Relaxed point defects in BaZn7O8 (P3m1)

Each is one defect in a periodic cell, named by the atoms that it adds and removes. Nearby atoms may have rearranged, and its site needn't be the most stable one. Unless it was free, the lattice is the bulk crystal's, which may come from another functional.

O in place of one Ba atom (Ba5O49Zn42, charge -1, atomic moments summing to 0.9 μB), loosely relaxed in r2SCAN:
96
Lattice="0 0 10.8404 10.0078 5.778 0 0 11.556 0" pbc="T T T"
Ba 3.35 5.789 -0.001
O 9.765 16.653 1.45
O 1.67 3 1.894
O 6.615 5.731 1.902
O 0.009 5.777 1.899
O 1.795 8.551 1.872
O 5.001 8.657 1.899
O 8.32 8.829 1.882
O 3.38 11.499 1.902
O 8.234 14.315 1.88
O 5.016 14.443 1.899
O 9.966 6.26 2.167
Zn 1.895 1.113 2.469
Zn 8.057 6.958 2.469
Zn 0.018 9.164 2.471
Zn 0.001 3.876 2.596
O 3.366 5.754 2.562
Zn 3.352 9.603 2.594
O 6.636 11.552 2.562
Zn 6.685 15.388 2.592
Zn 3.362 3.766 2.668
Zn 1.634 6.708 2.667
Zn 5.073 6.783 2.673
Zn 6.629 9.571 2.67
Zn 8.388 12.477 2.67
Zn 4.925 12.571 2.667
O 1.92 1.109 4.415
O 8.07 6.903 4.413
O 0.006 9.327 4.379
O 3.345 3.54 4.587
O 0.003 3.83 4.647
O 1.404 6.885 4.577
O 5.259 6.9 4.59
O 6.66 9.328 4.586
O 3.316 9.64 4.644
O 4.737 12.679 4.584
O 8.606 12.655 4.583
O 6.699 15.416 4.644
Zn 1.684 2.841 5.302
Zn 0.005 5.754 5.309
Zn 6.7 5.815 5.299
Zn 8.323 8.63 5.302
Zn 1.627 8.674 5.294
Zn 4.984 8.677 5.313
Zn 3.301 11.593 5.301
Zn 8.388 14.448 5.291
Zn 5.025 14.454 5.311
Ba 9.986 17.314 5.324
Ba 3.332 5.778 5.503
Ba 6.669 11.558 5.502
O 1.642 2.871 7.315
O 5.022 2.904 7.324
O 0.007 5.78 7.319
O 6.719 5.779 7.31
O 1.664 8.715 7.301
O 4.994 8.681 7.326
O 8.374 8.662 7.311
O 3.295 11.557 7.315
O 8.357 14.493 7.301
O 0.001 0.013 7.763
Zn 0.009 3.862 8.014
Zn 6.688 3.873 8.01
O 3.342 5.787 8.02
Zn 3.333 9.651 8.013
O 6.674 11.57 8.018
Zn 3.306 3.734 8.097
Zn 1.581 6.842 8.092
Zn 5.14 6.779 8.099
Zn 6.706 9.517 8.095
Zn 4.875 12.559 8.099
Zn 8.435 12.619 8.09
Zn 1.638 0.968 8.244
Zn 8.368 6.759 8.225
Zn 0.007 9.666 8.187
O 3.258 3.502 10.003
O 6.624 3.834 10.042
O 0.015 3.944 10.04
O 5.372 6.853 10.008
O 1.417 7.014 9.995
O 6.767 9.285 9.999
O 3.409 9.61 10.042
O 4.661 12.632 10.009
O 8.623 12.787 9.994
O 1.664 0.967 10.148
O 8.361 6.764 10.125
O 0.009 9.601 10.095
Zn 1.561 2.778 10.713
Zn 4.955 2.87 10.711
Zn 6.864 5.761 10.719
Zn 0.021 5.867 10.707
Zn 5.078 8.646 10.711
Zn 8.468 8.563 10.708
Zn 1.646 8.842 10.705
Zn 3.182 11.533 10.713
Zn 8.379 14.614 10.71
Ba 6.688 11.571 10.839

O in place of one Ba atom (Ba5O49Zn42, charge +1, atomic moments summing to 0.9 μB), loosely relaxed in r2SCAN:
96
Lattice="0 0 10.8404 10.0078 5.778 0 0 11.556 0" pbc="T T T"
Zn 8.179 14.529 0.006
O 1.66 2.925 1.902
O 6.663 5.716 1.942
O 0.025 5.779 1.889
O 1.714 8.704 1.903
O 5.02 8.669 1.893
O 8.401 8.673 1.905
O 3.377 11.506 1.906
O 5.017 14.44 1.911
O 8.291 14.453 1.952
O 0.022 11.56 2.368
O 3.338 5.788 2.524
Zn 8.323 6.728 2.533
O 6.696 11.536 2.522
Zn 1.716 12.529 2.511
Zn 9.999 15.389 2.53
Zn 0.035 3.871 2.619
Zn 3.379 9.631 2.638
Zn 3.34 3.761 2.672
Zn 1.6 6.813 2.681
Zn 5.086 6.769 2.665
Zn 6.705 9.517 2.678
Zn 4.943 12.545 2.67
Zn 8.42 12.559 2.667
Zn 6.644 15.385 2.67
O 1.997 12.699 4.443
O 8.081 6.893 4.476
O 0.007 9.322 4.473
O 3.364 3.572 4.587
O 1.423 6.906 4.595
O 5.276 6.889 4.581
O 6.694 9.327 4.592
O 4.787 12.671 4.583
O 8.616 12.664 4.584
O 0.017 3.848 4.668
O 3.351 9.637 4.681
O 6.694 15.411 4.7
Zn 1.705 2.865 5.286
Zn 0.017 5.782 5.308
Zn 6.709 5.801 5.295
Zn 8.357 8.629 5.291
Zn 1.646 8.699 5.292
Zn 5.025 8.659 5.309
Ba 0.053 11.58 5.308
Zn 3.348 11.596 5.294
Zn 5.017 14.442 5.309
Zn 8.387 14.45 5.292
Ba 3.352 5.786 5.515
Ba 6.693 11.554 5.514
O 1.65 2.857 7.324
O 5.001 8.638 7.349
O 8.401 8.602 7.346
O 3.322 11.545 7.331
O 5.006 14.438 7.337
O 6.696 5.76 7.356
O 1.647 8.746 7.352
O 9.995 11.551 7.351
O 8.345 14.47 7.353
O 0.014 11.563 7.817
Zn 0.03 3.852 8.007
Zn 8.332 6.709 8.039
Zn 3.366 9.641 8.004
Zn 6.652 15.388 8.01
Zn 9.981 15.417 8.042
Zn 3.308 3.725 8.092
O 3.294 5.788 8.067
Zn 5.097 6.757 8.133
Zn 1.555 6.852 8.077
Zn 6.716 9.461 8.081
O 6.683 11.501 8.067
Zn 1.701 12.524 8.131
Zn 4.906 12.55 8.099
Zn 8.419 12.59 8.129
O 3.228 3.449 10.006
O 1.276 7.192 9.976
O 6.873 9.031 9.974
O 4.641 12.591 10.016
O 6.546 15.332 10.046
O 0.023 3.931 10.062
O 8.467 6.357 10.142
O 5.356 6.749 10.057
O 3.435 9.601 10.06
O 1.715 12.53 10.083
O 8.547 12.823 10.053
O 9.677 15.752 10.132
O 9.646 5.576 10.597
Zn 5.119 8.55 10.745
Zn 9.977 11.697 10.741
Zn 1.568 2.779 10.764
Zn 6.678 5.596 10.832
Ba 3.196 5.777 10.836
Zn 8.546 8.588 10.797
Zn 1.767 8.839 10.804
Ba 6.645 11.391 10.835
Zn 3.212 11.515 10.769
Zn 4.907 14.367 10.755

O in place of one Zn atom (Ba6O49Zn41, charge +2), loosely relaxed in r2SCAN:
96
Lattice="0 0 10.8404 10.0078 5.778 0 0 11.556 0" pbc="T T T"
Ba 3.261 5.89 0.045
Ba 9.739 5.677 0.081
Ba 6.555 11.579 0.076
O 1.623 2.938 1.875
O 0.029 5.781 1.877
O 6.749 5.76 1.911
O 4.97 8.599 1.909
O 8.356 8.613 1.878
O 1.68 8.651 1.908
O 3.41 11.521 1.945
O 5.071 14.361 1.93
O 8.406 14.533 1.892
Zn 1.808 12.59 2.163
Zn 3.372 3.73 2.388
Zn 9.941 9.664 2.545
O 3.36 5.671 2.601
Zn 6.663 9.472 2.621
Zn 3.346 9.571 2.584
O 6.734 11.524 2.616
O 0.184 11.648 2.613
Zn 8.47 12.618 2.619
Zn 6.714 15.399 2.579
Zn 5.115 6.714 2.705
Zn 1.595 6.764 2.687
Zn 8.3 6.794 2.757
Zn 0.066 9.549 2.761
Zn 4.989 12.496 2.781
O 3.372 3.14 4.347
O 6.625 9.178 4.521
O 9.695 9.82 4.521
O 8.698 12.855 4.511
O 5.25 6.72 4.63
O 1.52 6.881 4.608
O 3.338 9.538 4.629
O 6.61 15.341 4.623
O 8.271 6.727 4.7
O 0.056 9.565 4.7
O 4.729 12.475 4.732
O 2.245 2.412 4.798
Ba 0.577 0.339 5.313
Zn 0.019 5.882 5.288
Zn 5.014 8.498 5.322
Zn 8.296 8.578 5.301
Zn 8.39 14.582 5.326
Ba 3.315 5.458 5.436
Zn 6.748 5.707 5.351
Zn 1.639 8.639 5.361
Ba 6.95 11.432 5.401
Zn 5.169 14.25 5.4
O 1.393 3.123 5.55
Zn 3.713 11.14 5.585
O 4.961 2.918 7.339
O 6.619 5.73 7.334
O 1.662 8.667 7.337
O 4.943 8.685 7.314
O 8.307 8.713 7.288
O 9.937 11.539 7.285
O 8.257 14.451 7.32
O 3.246 11.493 7.412
O 1.658 2.874 7.633
O 9.984 5.793 7.79
O 3.292 5.776 7.949
O 6.61 11.563 7.922
Zn 1.531 6.774 8.042
Zn 5.042 6.776 8.043
Zn 8.24 6.775 7.968
Zn 9.929 9.653 8.019
Zn 9.963 15.349 7.974
Zn 6.65 3.862 8.066
Zn 3.291 9.541 8.101
Zn 6.626 9.542 8.093
Zn 4.909 12.556 8.066
Zn 8.366 12.588 8.093
Zn 3.351 3.784 8.213
Zn 1.677 12.513 8.257
O 1.311 6.909 9.946
O 8.002 6.925 9.88
O 9.96 15.092 9.892
O 5.223 6.9 9.958
O 6.623 9.366 10.005
O 8.508 12.641 10.009
O 4.614 12.695 9.958
O 3.296 3.583 10.127
O 6.644 3.861 10.107
O 3.297 9.595 10.116
O 9.928 9.651 10.062
O 1.769 1.035 10.198
Zn 1.558 2.921 10.649
Zn 6.617 5.826 10.713
Zn 4.993 8.649 10.733
Zn 1.571 8.669 10.716
Zn 8.279 8.655 10.692
Zn 3.297 11.501 10.706
Zn 9.951 11.567 10.713
Zn 4.994 14.435 10.729
Zn 8.328 14.416 10.709

O in place of one Zn atom (Ba6O49Zn41, charge -2), loosely relaxed in r2SCAN:
96
Lattice="0 0 10.8404 10.0078 5.778 0 0 11.556 0" pbc="T T T"
Ba 9.755 5.697 0.081
Ba 6.474 11.627 0.132
Ba 3.253 5.763 0.151
O 5.096 14.087 1.687
O 1.588 2.927 1.834
O 3.432 11.415 1.822
O 6.57 5.766 1.935
O 8.297 8.627 1.916
O 9.971 11.582 1.927
O 4.905 8.509 1.962
O 1.574 8.724 1.953
O 8.311 14.589 1.961
Zn 1.781 12.527 2.295
O 0.019 0.131 2.595
O 3.107 5.723 2.619
Zn 3.311 9.555 2.6
O 6.744 11.472 2.647
Zn 3.331 3.465 2.658
Zn 6.466 3.826 2.743
Zn 8.153 6.757 2.737
Zn 6.584 9.435 2.677
Zn 9.92 9.662 2.664
Zn 8.403 12.664 2.655
Zn 1.512 6.856 2.768
Zn 4.945 12.47 2.819
Zn 4.906 6.533 2.943
Zn 9.962 15.438 2.878
O 4.745 3.982 3.826
O 2.594 12.644 4.058
O 2.361 2.493 4.506
O 8.782 12.972 4.518
O 6.453 9.211 4.582
O 3.385 9.667 4.632
O 9.559 9.906 4.593
O 8.083 6.845 4.663
O 1.559 6.957 4.722
O 0.248 9.81 4.801
O 5.069 12.635 4.782
O 7.07 15.48 4.801
O 4.964 6.654 4.886
Ba 2.95 4.939 5.322
Zn 0.029 5.93 5.303
Zn 8.165 8.66 5.3
Zn 5.41 14.473 5.297
Ba 0.453 0.847 5.415
Zn 6.628 5.75 5.375
Zn 4.857 8.5 5.388
Zn 1.754 8.754 5.39
Zn 3.625 11.486 5.359
Zn 8.671 14.672 5.45
Ba 7.067 11.444 5.453
O 5.005 2.952 7.279
O 8.264 8.707 7.329
O 3.24 11.53 7.307
O 9.928 11.554 7.329
O 6.618 5.766 7.396
O 1.676 8.684 7.395
O 4.926 8.696 7.395
O 8.325 14.436 7.424
O 1.583 2.864 7.576
O 3.261 5.726 7.808
O 9.973 5.81 7.872
Zn 4.914 12.574 7.919
Zn 6.675 3.876 8.023
Zn 4.958 6.74 8.003
Zn 1.581 6.771 8.028
Zn 8.21 6.779 8.034
Zn -0.001 9.607 8.032
Zn 9.955 9.63 8.005
O 6.636 11.564 7.961
Zn 3.285 3.72 8.116
Zn 3.295 9.625 8.079
Zn 1.718 1.015 8.232
Zn 6.585 9.546 8.151
Zn 8.389 12.584 8.175
O 4.579 12.636 9.801
O 5.136 6.868 9.949
O 3.266 3.546 10.023
O 1.345 6.857 9.965
O 7.951 6.936 9.952
O 9.94 15.065 9.958
O 6.629 3.867 10.068
O 6.562 9.38 10.076
O 3.259 9.565 10.108
O 9.894 9.65 10.088
O 8.483 12.648 10.101
O 1.771 1.034 10.174
Zn 4.947 14.376 10.616
Zn 1.55 2.91 10.668
Zn 6.548 5.82 10.744
Zn 8.241 8.682 10.749
Zn 3.287 11.493 10.676
Zn 1.557 8.626 10.762
Zn 4.94 8.597 10.792
Zn 9.939 11.561 10.766
Zn 8.278 14.447 10.79

O in place of one Zn atom (Ba6O49Zn41, charge -4), loosely relaxed in r2SCAN:
96
Lattice="0 0 10.8404 10.0078 5.778 0 0 11.556 0" pbc="T T T"
Ba 6.453 11.666 0.144
Ba 2.962 5.846 0.171
Ba 9.749 6.058 0.168
O 8.463 10.522 1.184
O 0.419 6.421 1.725
O 8.024 7.971 1.714
O 1.935 2.732 1.804
O 6.648 5.546 1.936
O 5.032 8.665 1.928
O 1.868 8.801 1.931
O 3.435 11.545 1.902
O 5.063 14.375 1.901
O 8.354 14.432 1.929
Zn 7.139 9.545 2.492
Zn 8.619 12.209 2.496
Zn 3.359 3.739 2.645
Zn 5.234 6.803 2.608
Zn 0.073 9.389 2.608
Zn 3.495 9.683 2.603
Zn 1.776 12.552 2.644
Zn 6.705 15.254 2.61
O 3.491 5.767 2.656
O 0.092 11.418 2.656
O 6.607 11.611 2.7
Zn 8.267 6.52 2.846
Zn 1.819 6.911 2.848
Zn 4.923 12.576 2.798
O 6.838 9.209 4.433
O 8.778 12.593 4.449
O 3.447 3.462 4.562
O 5.429 6.841 4.553
O 0.131 9.206 4.553
O 2.062 12.62 4.563
O 3.46 9.604 4.685
O 6.759 15.32 4.689
O 8.229 6.725 4.764
O 1.624 6.846 4.765
O 4.867 12.603 4.753
O 0.096 3.798 5.066
Zn 5.167 8.622 5.239
Zn 8.462 14.333 5.249
Zn 1.757 2.84 5.289
Zn 0.128 5.723 5.287
Zn 8.456 8.579 5.288
Zn 6.751 5.675 5.37
Zn 1.804 8.651 5.369
Ba 6.891 11.424 5.381
Zn 3.433 11.505 5.367
Zn 5.099 14.394 5.368
Ba 3.571 5.665 5.509
Ba 0.212 11.405 5.508
O 1.718 2.856 7.342
O 4.956 8.644 7.289
O 8.274 8.717 7.308
O 9.927 11.58 7.31
O 8.332 14.494 7.295
O 5.005 2.971 7.354
O 6.557 5.745 7.352
O 1.64 8.775 7.353
O 3.264 11.51 7.354
Zn 10.006 9.624 7.921
O 6.598 11.595 7.906
O 3.256 5.821 8.01
O 9.929 5.82 8.004
Zn 1.511 6.816 8.028
Zn 8.193 6.83 8.024
Zn 4.886 12.585 8.016
Zn 1.701 1.017 8.145
Zn 3.302 3.789 8.149
Zn 6.68 3.862 8.083
Zn 3.33 9.615 8.082
Zn 6.627 9.568 8.093
Zn 8.37 12.582 8.096
Zn 5.032 6.804 8.211
Zn 9.966 15.348 8.204
O 0.073 3.812 9.91
O 1.171 7.033 9.874
O 7.84 7.016 9.871
O 4.548 12.785 9.882
O 1.816 1.077 10.04
O 3.312 3.663 10.042
O 6.504 9.426 9.971
O 8.417 12.759 9.977
O 6.634 3.897 10.084
O 5.039 6.839 10.13
O 3.281 9.642 10.084
O 9.938 15.321 10.124
Zn 1.643 2.903 10.737
Zn 4.95 2.946 10.736
Zn 3.259 11.578 10.735
Zn 6.582 5.867 10.801
Zn 1.546 8.698 10.798
Zn 4.96 8.661 10.803
Zn 8.259 8.88 10.812
Zn 9.773 11.522 10.823
Zn 8.32 14.483 10.8

O in place of one Zn atom (Ba6O49Zn41, charge +1, atomic moments summing to 0.9 μB), loosely relaxed in r2SCAN:
96
Lattice="0 0 10.8404 10.0078 5.778 0 0 11.556 0" pbc="T T T"
Ba 3.237 5.92 0.021
Ba 9.688 5.677 0.126
Ba 6.534 11.593 0.086
O 1.613 2.975 1.857
O 0.046 5.817 1.878
O 6.736 5.777 1.917
O 4.959 8.599 1.913
O 8.338 8.604 1.884
O 1.682 8.676 1.922
O 5.138 14.341 1.882
O 8.425 14.562 1.887
O 3.435 11.553 1.963
Zn 1.813 1.07 2.16
Zn 3.401 3.719 2.298
O 0.199 0.119 2.646
O 3.362 5.666 2.571
Zn 3.352 9.597 2.589
Zn 9.923 9.69 2.591
O 6.761 11.518 2.62
Zn 8.481 12.631 2.621
Zn 6.725 15.407 2.579
Zn 5.099 6.725 2.741
Zn 1.621 6.785 2.694
Zn 6.667 9.468 2.658
Zn 8.297 6.805 2.785
Zn 0.071 9.569 2.803
Zn 5.028 12.511 2.817
O 3.629 3.02 4.171
O 6.548 9.119 4.536
O 9.47 9.933 4.486
O 8.712 12.916 4.5
O 2.505 2.229 4.578
O 1.561 6.88 4.619
O 3.317 9.559 4.637
O 6.651 15.362 4.625
O 5.158 6.664 4.678
O 8.261 6.712 4.72
O 0.078 9.605 4.735
O 4.87 12.405 4.791
O 1.576 2.982 5.188
Zn 0.029 5.889 5.24
Zn 4.941 8.461 5.349
Zn 8.279 8.569 5.291
Ba 0.596 0.404 5.362
Ba 3.234 5.28 5.417
Zn 6.719 5.715 5.357
Zn 1.646 8.641 5.371
Ba 7.071 11.351 5.417
Zn 5.279 14.207 5.424
Zn 8.415 14.607 5.359
Zn 3.762 11.133 5.623
O 4.958 2.925 7.34
O 6.607 5.739 7.341
O 1.645 8.67 7.35
O 4.906 8.686 7.337
O 8.272 8.714 7.29
O 9.918 11.555 7.266
O 8.25 14.46 7.341
O 3.219 11.492 7.43
O 1.602 2.862 7.742
O 9.964 5.793 7.814
O 3.271 5.759 7.915
O 6.596 11.564 7.916
Zn 1.521 6.766 8.025
Zn 5.013 6.763 8.027
Zn 8.226 6.783 7.974
Zn 9.931 9.64 7.99
Zn 4.898 12.557 8.044
Zn 9.957 15.355 7.993
Zn 6.643 3.876 8.068
Zn 3.257 9.548 8.131
Zn 6.593 9.536 8.094
Zn 8.359 12.588 8.095
Zn 3.289 3.748 8.216
Zn 1.638 0.991 8.307
O 1.283 6.927 9.93
O 5.207 6.91 9.946
O 7.991 6.937 9.888
O 4.603 12.702 9.938
O 9.953 15.111 9.91
O 6.607 9.375 10.008
O 8.483 12.65 10.013
O 6.649 3.879 10.098
O 3.283 9.605 10.139
O 9.891 9.675 10.071
O 3.299 3.601 10.159
O 1.742 1.026 10.273
Zn 1.531 2.941 10.613
Zn 6.597 5.844 10.714
Zn 1.554 8.678 10.73
Zn 4.985 8.652 10.74
Zn 8.267 8.665 10.709
Zn 3.296 11.52 10.72
Zn 9.932 11.573 10.716
Zn 5.005 14.439 10.714
Zn 8.319 14.425 10.712

O in place of one Zn atom (Ba6O49Zn41, charge -1, atomic moments summing to 0.9 μB), loosely relaxed in r2SCAN:
96
Lattice="0 0 10.8404 10.0078 5.778 0 0 11.556 0" pbc="T T T"
Ba 9.779 5.701 0.099
Ba 3.241 5.778 0.091
Ba 6.497 11.606 0.109
O 5.066 14.158 1.712
O 1.598 2.938 1.845
O 8.295 8.621 1.908
O 3.422 11.462 1.879
O 9.972 11.577 1.905
O 6.573 5.759 1.963
O 4.897 8.525 1.958
O 1.584 8.706 1.958
O 8.309 14.582 1.965
Zn 1.779 12.558 2.299
O 0.047 0.123 2.622
Zn 3.378 3.572 2.56
O 3.143 5.672 2.586
Zn 3.302 9.574 2.599
Zn 9.908 9.667 2.642
O 6.749 11.479 2.631
Zn 6.499 3.831 2.749
Zn 1.519 6.818 2.739
Zn 8.168 6.763 2.739
Zn 6.59 9.439 2.672
Zn 8.417 12.657 2.651
Zn 4.992 12.488 2.798
Zn 4.908 6.605 2.884
Zn 9.965 15.415 2.871
O 4.735 3.913 3.9
O 2.521 12.766 4.14
O 2.621 2.576 4.438
O 8.755 12.947 4.522
O 6.459 9.201 4.572
O 3.357 9.68 4.631
O 9.598 9.87 4.588
O 8.066 6.838 4.662
O 1.541 6.95 4.685
O 4.958 6.667 4.831
O 0.204 9.757 4.799
O 5.032 12.611 4.756
O 7.023 15.474 4.784
Zn 0.018 5.91 5.29
Zn 8.175 8.656 5.298
Ba 0.37 0.695 5.432
Ba 2.981 5.019 5.351
Zn 6.603 5.761 5.377
Zn 4.852 8.508 5.376
Zn 1.74 8.737 5.385
Ba 7.049 11.423 5.444
Zn 3.625 11.468 5.379
Zn 5.398 14.416 5.374
Zn 8.623 14.638 5.451
O 5.004 2.938 7.318
O 8.265 8.699 7.324
O 3.236 11.535 7.313
O 9.932 11.56 7.317
O 6.613 5.763 7.387
O 1.666 8.693 7.386
O 4.912 8.692 7.379
O 8.308 14.446 7.421
O 1.589 2.856 7.517
O 3.26 5.729 7.834
O 9.961 5.807 7.899
Zn 4.961 6.744 8.008
Zn 1.573 6.784 8.027
Zn 9.964 9.628 7.981
O 6.635 11.554 7.956
Zn 4.913 12.553 7.953
Zn 3.266 3.71 8.13
Zn 6.669 3.888 8.06
Zn 8.196 6.782 8.058
Zn 6.577 9.532 8.137
Zn 3.288 9.626 8.085
Zn 9.994 15.377 8.059
Zn 1.709 1.027 8.239
Zn 8.386 12.585 8.165
O 4.588 12.632 9.836
O 5.156 6.869 9.95
O 3.263 3.542 10.035
O 1.332 6.877 9.954
O 7.955 6.923 9.971
O 9.94 15.073 9.978
O 6.629 3.87 10.093
O 6.569 9.36 10.06
O 3.265 9.577 10.12
O 9.902 9.648 10.069
O 8.487 12.657 10.087
O 1.78 1.033 10.177
Zn 4.956 14.38 10.614
Zn 1.547 2.905 10.668
Zn 8.253 8.678 10.735
Zn 3.29 11.499 10.715
Zn 9.94 11.561 10.738
Zn 6.552 5.818 10.77
Zn 1.561 8.632 10.768
Zn 4.945 8.597 10.786
Zn 8.281 14.446 10.792

O in place of one Zn atom (Ba6O49Zn41, charge -3, atomic moments summing to 0.9 μB), loosely relaxed in r2SCAN:
96
Lattice="0 0 10.8404 10.0078 5.778 0 0 11.556 0" pbc="T T T"
Ba 3.09 5.819 0.123
Ba 9.845 5.964 0.127
Ba 6.515 11.642 0.092
O 8.625 10.416 1.301
O 0.279 6.442 1.714
O 7.905 8.077 1.706
O 1.931 2.738 1.793
O 6.659 5.6 1.941
O 5.003 8.677 1.939
O 1.814 8.765 1.941
O 3.41 11.526 1.908
O 5.066 14.398 1.907
O 8.331 14.444 1.939
Zn 6.985 9.566 2.542
Zn 8.541 12.294 2.549
Zn 3.346 3.742 2.649
O 3.446 5.782 2.637
Zn 5.205 6.811 2.644
Zn 0.041 9.42 2.647
Zn 3.443 9.667 2.625
O 0.055 11.457 2.641
Zn 1.769 12.566 2.648
Zn 6.692 15.297 2.629
O 6.623 11.587 2.658
Zn 4.917 12.571 2.741
Zn 8.266 6.582 2.801
Zn 1.762 6.879 2.797
O 6.782 9.252 4.478
O 8.713 12.616 4.489
O 3.424 3.487 4.565
O 5.371 6.852 4.579
O 0.086 9.254 4.581
O 2.03 12.63 4.565
O 8.167 6.778 4.71
O 1.546 6.875 4.708
O 3.423 9.607 4.694
O 4.835 12.62 4.685
O 6.736 15.346 4.695
O 0.075 3.813 5.082
Zn 1.738 2.851 5.288
Zn 0.086 5.739 5.289
Zn 5.123 8.632 5.274
Zn 8.424 8.613 5.286
Zn 3.41 11.521 5.348
Zn 8.428 14.364 5.283
Zn 6.716 5.706 5.37
Zn 1.754 8.665 5.37
Ba 6.827 11.46 5.423
Zn 5.072 14.402 5.351
Ba 3.478 5.695 5.495
Ba 0.149 11.473 5.497
O 1.729 2.851 7.337
O 5.035 2.937 7.347
O 4.972 8.656 7.31
O 8.29 8.698 7.317
O 3.309 11.503 7.346
O 9.954 11.584 7.321
O 8.331 14.479 7.316
O 6.599 5.743 7.362
O 1.663 8.745 7.363
Zn 0.018 3.841 7.885
O 6.632 11.578 7.948
O 3.287 5.805 8.003
O 9.961 5.806 8.004
Zn 8.217 6.824 8.047
Zn 4.909 12.573 8.049
Zn 1.738 1.006 8.115
Zn 3.332 3.77 8.11
Zn 1.531 6.805 8.054
Zn 3.345 9.611 8.085
Zn 6.65 9.55 8.101
Zn 8.395 12.578 8.102
Zn 6.689 15.409 8.087
Zn 5.046 6.798 8.166
Zn 9.98 15.342 8.166
O 0.069 3.811 9.906
O 1.246 6.964 9.918
O 7.934 6.993 9.911
O 4.607 12.749 9.926
O 3.336 3.624 10.007
O 6.575 9.399 9.992
O 1.864 12.631 10.012
O 8.49 12.714 9.995
O 6.661 3.885 10.099
O 5.126 6.861 10.087
O 3.302 9.624 10.097
O 9.965 15.239 10.085
Zn 1.663 2.892 10.721
Zn 4.968 2.928 10.743
Zn 3.287 11.568 10.744
Zn 6.629 5.856 10.791
Zn 1.58 8.665 10.791
Zn 4.992 8.663 10.802
Zn 8.32 8.824 10.776
Zn 9.859 11.49 10.781
Zn 8.337 14.455 10.801

Ba in place of one O atom (Ba7O47Zn42, charge +4), loosely relaxed in r2SCAN:
96
Lattice="0 0 10.8404 10.0078 5.778 0 0 11.556 0" pbc="T T T"
Ba 9.997 17.044 0.061
O 0.002 5.892 1.819
O 5.025 2.988 1.864
O 1.754 8.717 1.855
O 4.986 8.767 1.864
O 8.257 14.492 1.857
O 1.653 2.986 2.017
O 6.569 5.877 1.974
O 8.361 8.764 2.015
O 3.442 11.656 1.974
Zn 3.379 3.931 2.54
O 3.263 5.839 2.504
Zn 4.837 6.89 2.509
Zn 6.634 9.706 2.538
O 6.748 11.615 2.502
Zn 5.175 12.666 2.509
Zn 6.651 3.971 2.603
Zn 0.003 4.108 2.61
Zn 1.586 6.809 2.618
Zn 0.001 8.95 2.629
Zn 3.36 9.751 2.602
Zn 8.425 12.584 2.619
Ba 0.005 1.065 2.905
Zn 7.092 7.371 3.267
Zn 2.924 13.152 3.267
O 3.249 3.395 4.45
O 5.41 6.868 4.446
O 6.765 9.167 4.447
O 0.002 9.526 4.41
O 4.602 12.648 4.445
O 1.402 6.932 4.536
O 8.604 12.706 4.539
O 6.634 3.836 4.633
O 0.003 3.852 4.64
O 3.379 9.616 4.633
O 1.753 1.028 4.7
O 8.262 6.803 4.699
Zn 1.657 8.702 5.244
Zn 8.355 14.478 5.246
Zn 0.001 5.822 5.313
Zn 5.032 8.627 5.298
Ba 6.627 11.504 5.35
Zn 4.98 14.407 5.298
Ba 3.382 5.731 5.35
Zn 6.719 5.69 5.405
Zn 3.296 11.47 5.406
Zn 1.597 2.896 5.453
Zn 8.418 8.673 5.451
Ba 0.006 11.388 6.011
O 1.661 8.693 7.253
O 4.984 8.66 7.275
O 10.005 11.491 7.288
O 5.02 14.441 7.274
O 8.343 14.467 7.255
O 1.62 2.833 7.4
O 6.74 5.749 7.362
O 8.384 8.614 7.397
O 3.26 11.53 7.363
O 3.363 5.746 7.871
O 6.64 11.523 7.87
Zn 1.61 6.747 7.968
Zn 5.096 6.768 8.041
Zn 3.329 9.604 8.017
Zn 4.907 12.548 8.038
Zn 8.392 12.523 7.973
Zn 6.676 15.381 8.018
Zn 3.335 3.738 8.06
Zn 6.669 9.515 8.057
Zn 10.006 9.624 8.099
Zn 10.005 15.088 8.204
Zn 8.215 6.8 8.308
Zn 1.781 12.577 8.315
O 10.001 17.242 8.37
O 1.441 6.865 9.876
O 8.561 12.636 9.882
O 4.712 12.658 9.946
O 3.281 3.463 9.959
O 5.288 6.875 9.95
O 6.729 9.24 9.956
O 0.002 3.864 10.129
O 6.651 3.869 10.064
O 0.001 9.107 10.073
O 3.363 9.648 10.062
O 1.844 1.065 10.225
O 8.153 6.85 10.216
Zn 0.001 5.821 10.612
Zn 1.773 8.591 10.66
Zn 5.023 8.649 10.653
Zn 4.988 14.429 10.654
Zn 8.238 14.364 10.663
Zn 1.637 2.88 10.815
Ba 3.337 5.719 10.756
Zn 6.652 5.799 10.794
Zn 8.373 8.66 10.813
Ba 6.658 11.495 10.754
Zn 3.354 11.577 10.795
